Relaxed structures from a DFT study of interstitial N at the coincidence interface of tetragonal MoSi2(110) with N-terminated WC-type TaN(0001)

They can include metastable forms and reference structures, such as a clean host or a free molecule. Learned potentials proposed many of the starting structures, and made any amorphous part.

A slab (Mo26N37Si52Ta27), relaxed in r2SCAN with the first 30 atoms held:
142
Lattice="9.0347 0 0 4.4959 7.8367 0 0 0 36.56" pbc="T T F"
Ta 1.524 0.861 13.285
Ta 4.496 0.863 13.322
Ta 2.999 3.505 13.303
Ta 4.472 6.081 13.3
Ta 7.511 6.122 13.287
Ta 10.539 6.083 13.31
Ta 7.519 0.87 13.385
Ta 6.007 3.479 13.376
Ta 9.02 3.482 13.363
N 9.16 1.657 14.522
N 10.509 4.342 14.503
N 4.483 4.357 14.505
N 7.504 4.51 14.52
N 12.018 6.946 14.511
N 2.969 1.717 14.634
N 5.902 1.678 14.597
N 5.995 6.963 14.581
N 8.972 6.95 14.637
Si 9.589 1.343 16.235
Si 7.448 5.036 16.233
Si 5.285 6.551 16.226
Mo 7.471 7.817 16.174
Si 5.327 1.342 16.294
Si 2.987 2.552 16.283
Si 9.707 6.548 16.286
Mo 5.165 3.935 16.488
Mo 9.79 3.927 16.455
Mo 11.992 7.749 16.491
Si 11.974 5.192 16.64
Si 7.537 2.621 16.73
N 6.027 1.749 6.52
N 9.043 1.748 6.514
N 3.018 1.75 6.503
N 4.517 4.361 6.507
N 7.527 4.365 6.513
N 10.538 4.361 6.506
N 6.013 6.974 6.498
N 9.027 6.975 6.504
N 12.038 6.976 6.509
Ta 1.507 0.872 7.495
Ta 4.515 0.873 7.505
Ta 7.528 0.877 7.516
Ta 3.004 3.484 7.493
Ta 6.018 3.485 7.514
Ta 9.023 3.484 7.51
Ta 4.505 6.1 7.492
Ta 7.513 6.101 7.496
Ta 10.524 6.1 7.495
N 3.004 1.74 9.08
N 6.017 1.742 9.1
N 9.018 1.742 9.092
N 4.506 4.349 9.082
N 7.51 4.347 9.091
N 10.519 4.351 9.08
N 5.998 6.965 9.075
N 9.012 6.967 9.081
N 12.021 6.973 9.084
Ta 1.5 0.871 10.449
Ta 2.999 3.482 10.449
Ta 4.496 6.095 10.448
Ta 7.509 6.096 10.45
Ta 4.512 0.871 10.463
Ta 7.522 0.872 10.477
Ta 6.011 3.482 10.474
Ta 9.019 3.482 10.466
Ta 10.52 6.096 10.451
N 5.99 6.96 11.848
N 6.012 1.74 11.904
N 9.031 1.742 11.881
N 3.007 1.754 11.862
N 4.5 4.353 11.856
N 7.516 4.359 11.88
N 10.523 4.353 11.855
N 9.024 6.963 11.864
N 12.022 6.965 11.859
Si 6.376 7.181 18.544
Si 4.074 0.616 18.607
Mo 1.847 1.938 18.631
Mo 8.608 5.862 18.631
Si 8.632 0.598 18.666
Mo 6.339 1.927 18.707
Si 4.108 3.24 18.666
Si 10.848 4.538 18.712
Si 6.327 4.577 18.666
Mo 4.102 5.864 18.712
Si 10.862 7.176 18.666
Si 8.643 3.262 18.77
Si 5.231 1.285 20.942
Si 9.768 1.286 20.916
Si 2.954 2.577 20.909
Si 7.467 2.58 20.948
Mo 5.228 3.893 20.936
Mo 9.745 3.899 20.941
Si 7.492 5.221 20.921
Si 12.021 5.217 20.93
Si 5.214 6.508 20.928
Si 9.715 6.504 20.906
Mo 7.472 7.815 20.912
Mo 11.987 7.821 20.935
Si 4.088 0.622 23.192
Si 8.613 0.624 23.189
Mo 1.839 1.94 23.186
Mo 6.358 1.936 23.19
Si 4.105 3.25 23.186
Si 8.629 3.25 23.207
Si 6.341 4.546 23.189
Si 10.864 4.546 23.207
Mo 4.09 5.858 23.185
Mo 8.61 5.853 23.19
Si 6.356 7.169 23.192
Si 10.871 7.166 23.186
Si 2.947 2.574 25.438
Si 7.473 2.591 25.441
Mo 5.217 3.901 25.436
Si 7.507 5.217 25.445
Mo 11.979 7.821 25.441
Si 5.226 1.29 25.456
Si 9.765 1.286 25.472
Mo 9.748 3.9 25.489
Si 11.987 5.216 25.464
Si 5.226 6.519 25.464
Si 9.725 6.496 25.481
Mo 7.475 7.803 25.452
Mo 6.357 1.98 27.611
Mo 4.142 5.774 27.576
Si 4.066 0.623 27.736
Si 8.566 0.67 27.65
Mo 1.811 1.896 27.685
Si 4.063 3.195 27.67
Si 8.569 3.267 27.717
Si 6.377 4.59 27.669
Mo 8.643 5.844 27.721
Si 10.774 7.302 27.682
Si 10.996 4.441 27.825
Si 6.424 7.07 27.82
N 5.102 4.09 28.914
Si 7.176 0.703 29.674
Mo 11.158 6.092 29.707
Mo 4.953 7.653 29.714
Si 9.304 4.536 29.835
Si 9.649 2.238 29.854
Si 4.368 5.256 30.074

A slab (Mo26N37Si52Ta27), relaxed in r2SCAN with the first 30 atoms held:
142
Lattice="9.0347 0 0 4.4959 7.8367 0 0 0 36.56" pbc="T T F"
Ta 1.524 0.861 13.285
Ta 4.496 0.863 13.322
Ta 2.999 3.505 13.303
Ta 4.472 6.081 13.3
Ta 7.511 6.122 13.287
Ta 10.539 6.083 13.31
Ta 7.519 0.87 13.385
Ta 6.007 3.479 13.376
Ta 9.02 3.482 13.363
N 9.16 1.657 14.522
N 10.509 4.342 14.503
N 4.483 4.357 14.505
N 7.504 4.51 14.52
N 12.018 6.946 14.511
N 2.969 1.717 14.634
N 5.902 1.678 14.597
N 5.995 6.963 14.581
N 8.972 6.95 14.637
Si 9.589 1.343 16.235
Si 7.448 5.036 16.233
Si 5.285 6.551 16.226
Mo 7.471 7.817 16.174
Si 5.327 1.342 16.294
Si 2.987 2.552 16.283
Si 9.707 6.548 16.286
Mo 5.165 3.935 16.488
Mo 9.79 3.927 16.455
Mo 11.992 7.749 16.491
Si 11.974 5.192 16.64
Si 7.537 2.621 16.73
N 6.028 1.749 6.52
N 9.043 1.748 6.514
N 3.018 1.75 6.503
N 4.517 4.361 6.507
N 7.527 4.364 6.513
N 10.538 4.361 6.506
N 6.013 6.973 6.498
N 9.027 6.974 6.504
N 12.038 6.975 6.509
Ta 1.507 0.871 7.495
Ta 4.515 0.873 7.505
Ta 7.528 0.877 7.516
Ta 3.005 3.484 7.493
Ta 6.018 3.485 7.514
Ta 9.023 3.484 7.51
Ta 4.505 6.1 7.492
Ta 7.513 6.101 7.496
Ta 10.524 6.1 7.495
N 3.004 1.74 9.08
N 6.017 1.742 9.1
N 9.018 1.742 9.092
N 4.506 4.349 9.082
N 7.51 4.347 9.091
N 10.519 4.351 9.08
N 5.998 6.965 9.075
N 9.011 6.968 9.081
N 12.021 6.973 9.084
Ta 1.5 0.871 10.449
Ta 2.999 3.482 10.449
Ta 4.496 6.095 10.448
Ta 7.509 6.096 10.45
Ta 4.512 0.871 10.463
Ta 7.522 0.872 10.477
Ta 6.011 3.482 10.474
Ta 9.019 3.482 10.466
Ta 10.52 6.096 10.451
N 5.99 6.96 11.848
N 6.012 1.74 11.904
N 9.031 1.742 11.881
N 3.007 1.754 11.862
N 4.5 4.353 11.856
N 7.516 4.358 11.88
N 10.523 4.353 11.856
N 9.024 6.963 11.864
N 12.022 6.965 11.859
Si 6.376 7.183 18.543
Si 4.072 0.617 18.607
Mo 1.846 1.939 18.632
Mo 8.608 5.864 18.632
Si 8.632 0.6 18.666
Mo 6.338 1.929 18.708
Si 4.107 3.24 18.666
Si 10.847 4.539 18.711
Si 6.326 4.578 18.665
Mo 4.102 5.865 18.713
Si 10.862 7.178 18.667
Si 8.643 3.263 18.769
Si 5.231 1.287 20.944
Si 9.769 1.288 20.922
Si 2.951 2.577 20.907
Si 7.465 2.581 20.947
Mo 5.227 3.894 20.939
Mo 9.744 3.899 20.941
Si 7.49 5.223 20.919
Si 12.02 5.22 20.931
Si 5.213 6.511 20.924
Si 9.713 6.506 20.906
Mo 7.47 7.819 20.914
Mo 11.986 7.824 20.937
Si 4.084 0.625 23.192
Si 8.613 0.627 23.195
Mo 1.837 1.943 23.2
Mo 6.361 1.93 23.198
Si 4.103 3.25 23.181
Si 8.624 3.251 23.193
Si 6.342 4.547 23.194
Si 10.857 4.547 23.203
Mo 4.085 5.869 23.185
Mo 8.609 5.856 23.186
Si 6.358 7.173 23.188
Si 10.87 7.17 23.187
Mo 5.225 3.909 25.404
Si 12.014 5.203 25.421
Si 5.222 1.31 25.453
Si 9.763 1.289 25.475
Si 2.969 2.59 25.498
Si 7.479 2.6 25.458
Mo 9.74 3.908 25.479
Si 7.491 5.216 25.451
Si 5.226 6.515 25.466
Si 9.717 6.5 25.468
Mo 7.467 7.809 25.46
Mo 11.99 7.813 25.472
Mo 6.345 1.984 27.611
Si 6.364 4.53 27.608
Si 10.974 4.496 27.609
Mo 4.144 5.841 27.645
Si 10.761 7.309 27.643
Si 4.077 0.689 27.706
Si 8.596 0.78 27.735
Mo 1.847 1.933 27.696
Mo 8.632 5.89 27.749
Si 8.597 3.259 27.793
Si 6.492 7.154 27.83
Si 4.193 3.245 27.909
Mo 10.869 5.945 29.61
Mo 4.711 7.133 29.627
Si 7.128 0.599 29.666
Si 2.075 3.327 29.799
N 8.933 5.889 29.873
Si 4.035 4.72 30.044
Si 8.813 4.179 30.112

A slab (Mo26N37Si52Ta27), relaxed in r2SCAN with the first 30 atoms held:
142
Lattice="9.0347 0 0 4.4959 7.8367 0 0 0 36.56" pbc="T T F"
Ta 1.524 0.861 13.285
Ta 4.496 0.863 13.322
Ta 2.999 3.505 13.303
Ta 4.472 6.081 13.3
Ta 7.511 6.122 13.287
Ta 10.539 6.083 13.31
Ta 7.519 0.87 13.385
Ta 6.007 3.479 13.376
Ta 9.02 3.482 13.363
N 9.16 1.657 14.522
N 10.509 4.342 14.503
N 4.483 4.357 14.505
N 7.504 4.51 14.52
N 12.018 6.946 14.511
N 2.969 1.717 14.634
N 5.902 1.678 14.597
N 5.995 6.963 14.581
N 8.972 6.95 14.637
Si 9.589 1.343 16.235
Si 7.448 5.036 16.233
Si 5.285 6.551 16.226
Mo 7.471 7.817 16.174
Si 5.327 1.342 16.294
Si 2.987 2.552 16.283
Si 9.707 6.548 16.286
Mo 5.165 3.935 16.488
Mo 9.79 3.927 16.455
Mo 11.992 7.749 16.491
Si 11.974 5.192 16.64
Si 7.537 2.621 16.73
N 6.027 1.749 6.52
N 9.043 1.748 6.514
N 3.018 1.75 6.503
N 4.517 4.361 6.507
N 7.527 4.364 6.513
N 10.538 4.361 6.506
N 6.013 6.973 6.498
N 9.027 6.974 6.504
N 12.038 6.976 6.509
Ta 1.507 0.871 7.495
Ta 4.515 0.873 7.505
Ta 7.528 0.877 7.516
Ta 3.004 3.484 7.493
Ta 6.018 3.485 7.514
Ta 9.023 3.484 7.51
Ta 4.505 6.1 7.492
Ta 7.513 6.101 7.496
Ta 10.524 6.1 7.495
N 3.004 1.74 9.08
N 6.017 1.742 9.1
N 9.018 1.742 9.092
N 4.506 4.349 9.082
N 7.51 4.347 9.091
N 10.519 4.351 9.08
N 5.998 6.964 9.075
N 9.012 6.967 9.081
N 12.021 6.973 9.084
Ta 1.5 0.871 10.449
Ta 2.999 3.482 10.449
Ta 4.496 6.095 10.448
Ta 7.509 6.096 10.45
Ta 4.512 0.871 10.463
Ta 7.522 0.872 10.477
Ta 6.011 3.482 10.474
Ta 9.019 3.482 10.466
Ta 10.52 6.096 10.451
N 5.99 6.96 11.848
N 6.012 1.74 11.904
N 9.031 1.742 11.881
N 3.007 1.754 11.862
N 4.5 4.353 11.856
N 7.516 4.359 11.88
N 10.523 4.353 11.855
N 9.024 6.963 11.864
N 12.022 6.964 11.859
Si 6.376 7.183 18.544
Si 4.073 0.617 18.609
Mo 1.846 1.939 18.629
Mo 8.607 5.863 18.627
Si 8.632 0.6 18.667
Mo 6.337 1.929 18.704
Si 4.107 3.24 18.667
Si 10.848 4.54 18.712
Si 6.326 4.578 18.666
Mo 4.103 5.865 18.71
Si 10.862 7.177 18.668
Si 8.642 3.263 18.77
Si 5.231 1.288 20.943
Si 9.769 1.289 20.923
Si 2.953 2.579 20.911
Si 7.466 2.582 20.947
Mo 5.227 3.893 20.937
Mo 9.744 3.902 20.936
Si 7.488 5.222 20.919
Si 12.02 5.218 20.932
Si 5.214 6.511 20.926
Si 9.713 6.505 20.909
Mo 7.472 7.817 20.908
Mo 11.987 7.824 20.931
Si 4.085 0.626 23.188
Si 8.615 0.627 23.196
Mo 1.838 1.943 23.189
Mo 6.364 1.927 23.189
Si 4.106 3.252 23.2
Si 8.623 3.253 23.194
Si 6.344 4.548 23.198
Si 10.858 4.545 23.206
Mo 4.088 5.87 23.179
Mo 8.606 5.857 23.182
Si 6.359 7.172 23.192
Si 10.872 7.169 23.181
Si 5.221 1.306 25.441
Mo 5.211 3.9 25.401
Si 2.987 5.203 25.419
Si 9.729 6.51 25.439
Mo 7.462 7.826 25.447
Si 9.758 1.291 25.465
Si 2.962 2.589 25.5
Si 7.47 2.607 25.456
Mo 9.747 3.899 25.47
Si 7.479 5.201 25.498
Si 5.238 6.503 25.465
Mo 12.002 7.8 25.465
Mo 6.347 1.946 27.578
Si 10.94 4.575 27.595
Mo 4.195 5.793 27.649
Mo 8.629 5.94 27.642
Si 4.077 0.664 27.7
Si 8.585 0.715 27.725
Mo 1.815 1.962 27.724
Si 10.734 7.286 27.679
Si 8.609 3.164 27.798
Si 6.416 4.499 27.839
Si 6.495 7.171 27.818
Si 4.176 3.21 27.856
N 7.861 4.308 29.016
Mo 4.677 7.085 29.639
Si 7.107 0.599 29.663
Si 2.04 3.426 29.708
Mo 11.034 5.933 29.683
Si 4.16 4.634 30.054
Si 8.752 5.283 30.18

A slab (Mo26N37Si52Ta27), relaxed in r2SCAN with the first 30 atoms held:
142
Lattice="9.0347 0 0 4.4959 7.8367 0 0 0 36.56" pbc="T T F"
Ta 1.524 0.861 13.285
Ta 4.496 0.863 13.322
Ta 2.999 3.505 13.303
Ta 4.472 6.081 13.3
Ta 7.511 6.122 13.287
Ta 10.539 6.083 13.31
Ta 7.519 0.87 13.385
Ta 6.007 3.479 13.376
Ta 9.02 3.482 13.363
N 9.16 1.657 14.522
N 10.509 4.342 14.503
N 4.483 4.357 14.505
N 7.504 4.51 14.52
N 12.018 6.946 14.511
N 2.969 1.717 14.634
N 5.902 1.678 14.597
N 5.995 6.963 14.581
N 8.972 6.95 14.637
Si 9.589 1.343 16.235
Si 7.448 5.036 16.233
Si 5.285 6.551 16.226
Mo 7.471 7.817 16.174
Si 5.327 1.342 16.294
Si 2.987 2.552 16.283
Si 9.707 6.548 16.286
Mo 5.165 3.935 16.488
Mo 9.79 3.927 16.455
Mo 11.992 7.749 16.491
Si 11.974 5.192 16.64
Si 7.537 2.621 16.73
N 4.489 4.548 4.608
N 4.492 5.048 5.595
N 3.016 1.795 6.501
N 6.003 1.793 6.521
N 9.022 1.78 6.542
N 7.51 4.39 6.507
N 10.522 4.392 6.496
N 6.064 7.036 6.468
N 9.009 7.023 6.452
N 11.957 7.038 6.477
Ta 4.505 0.922 7.418
Ta 7.481 6.121 7.42
Ta 10.537 6.119 7.418
Ta 1.46 0.901 7.535
Ta 9.02 3.48 7.548
Ta 4.494 6.178 7.521
Ta 7.559 0.901 7.555
Ta 2.898 3.467 7.569
Ta 6.108 3.464 7.59
N 4.503 4.351 9.023
N 9.01 6.974 9.045
N 9.021 1.732 9.137
N 2.974 1.759 9.096
N 6.049 1.761 9.119
N 7.517 4.311 9.121
N 10.515 4.314 9.107
N 5.973 6.973 9.072
N 12.048 6.98 9.08
Ta 4.512 0.874 10.444
Ta 4.496 6.089 10.441
Ta 7.507 6.096 10.432
Ta 10.52 6.097 10.432
Ta 1.501 0.869 10.462
Ta 7.522 0.871 10.49
Ta 3.004 3.486 10.456
Ta 6.007 3.485 10.482
Ta 9.019 3.479 10.484
N 5.993 6.954 11.848
N 6.007 1.74 11.907
N 9.031 1.74 11.892
N 3.013 1.753 11.865
N 4.5 4.356 11.864
N 7.513 4.364 11.884
N 10.526 4.36 11.859
N 9.023 6.965 11.852
N 12.019 6.957 11.858
Si 6.377 7.183 18.543
Si 4.073 0.616 18.607
Mo 1.847 1.938 18.633
Mo 8.608 5.864 18.632
Si 8.632 0.6 18.666
Mo 6.339 1.929 18.708
Si 4.108 3.24 18.666
Si 10.847 4.539 18.711
Si 6.327 4.578 18.665
Mo 4.103 5.865 18.713
Si 10.863 7.178 18.667
Si 8.643 3.263 18.769
Si 5.233 1.287 20.944
Si 9.77 1.288 20.922
Si 2.953 2.578 20.907
Si 7.466 2.58 20.947
Mo 5.228 3.893 20.939
Mo 9.744 3.901 20.941
Si 7.491 5.222 20.918
Si 12.02 5.219 20.93
Si 5.214 6.51 20.924
Si 9.715 6.506 20.906
Mo 7.473 7.818 20.915
Mo 11.987 7.824 20.937
Si 4.086 0.627 23.191
Si 8.614 0.626 23.197
Mo 1.838 1.942 23.196
Mo 6.364 1.93 23.199
Si 4.104 3.25 23.182
Si 8.625 3.249 23.192
Si 6.344 4.546 23.193
Si 10.86 4.544 23.205
Mo 4.088 5.868 23.183
Mo 8.612 5.855 23.191
Si 6.359 7.173 23.188
Si 10.874 7.17 23.187
Mo 5.222 3.908 25.406
Si 12.016 5.201 25.424
Si 5.227 1.309 25.456
Si 9.762 1.29 25.474
Si 2.967 2.586 25.496
Si 7.48 2.601 25.458
Mo 9.742 3.903 25.48
Si 7.496 5.214 25.454
Si 5.228 6.511 25.46
Si 9.716 6.508 25.459
Mo 7.463 7.817 25.456
Mo 11.993 7.808 25.48
Mo 6.354 1.989 27.608
Si 6.381 4.529 27.619
Si 10.968 4.515 27.6
Mo 4.147 5.822 27.633
Si 4.078 0.663 27.715
Si 8.587 0.757 27.745
Mo 1.848 1.916 27.712
Mo 8.644 5.864 27.699
Si 10.73 7.317 27.671
Si 8.582 3.237 27.832
Si 6.473 7.117 27.808
Si 4.199 3.24 27.851
Mo 10.948 5.947 29.61
Mo 4.71 7.125 29.642
Si 7.104 0.585 29.673
Si 2.104 3.346 29.747
Si 8.948 4.489 29.854
Si 4.079 4.724 30.056
